Relaxed surfaces of Hf2ZnC (P63/mmc)

Miller indices refer to the conventional cell with roughly a = 3.3 Å, c = 14.2 Å. A slab's termination, or an adsorbate's site, needn't be the most stable one. Unless it was free, the lattice is the bulk crystal's, which may come from another functional.

A (0001) slab (2 C, 4 Hf and 2 Zn atoms), relaxed in r2SCAN with the first 3 atoms held:
8
Lattice="3.258 0 0 -1.629 2.8215 0 0 0 26.8938" pbc="T T F"
C 0 0 11.043
Hf 1.629 0.94 12.307
Zn 0 1.881 14.587
Zn 1.629 0.94 7.615
Hf 0 1.881 9.759
Hf 1.629 0.94 16.88
C 0 0 18.144
Hf 0 1.881 19.394

A (0001) slab (6 C, 12 Hf and 6 Zn atoms), relaxed in r2SCAN with the first 9 atoms held:
24
Lattice="5.643 0 0 2.8215 4.887 0 0 0 26.8938" pbc="T T F"
C 0 0 11.043
C 2.821 1.629 11.043
C 5.643 3.258 11.043
Hf 3.762 0 12.307
Hf 0.94 1.629 12.307
Hf 3.762 3.258 12.307
Zn 1.881 0 14.587
Zn 4.702 1.629 14.587
Zn 1.881 3.258 14.587
Zn 4.607 0 7.548
Zn 6.161 2.36 7.548
Zn 3.34 2.526 7.548
Hf 1.881 0 9.72
Hf 4.702 1.629 9.777
Hf 1.881 3.258 9.777
Hf 3.762 0 16.886
Hf 0.941 1.629 16.886
Hf 3.762 3.258 16.886
C 5.642 0 18.148
C 2.822 1.629 18.148
C 5.643 3.257 18.148
Hf 1.881 0 19.4
Hf 4.702 1.629 19.398
Hf 1.881 3.258 19.398
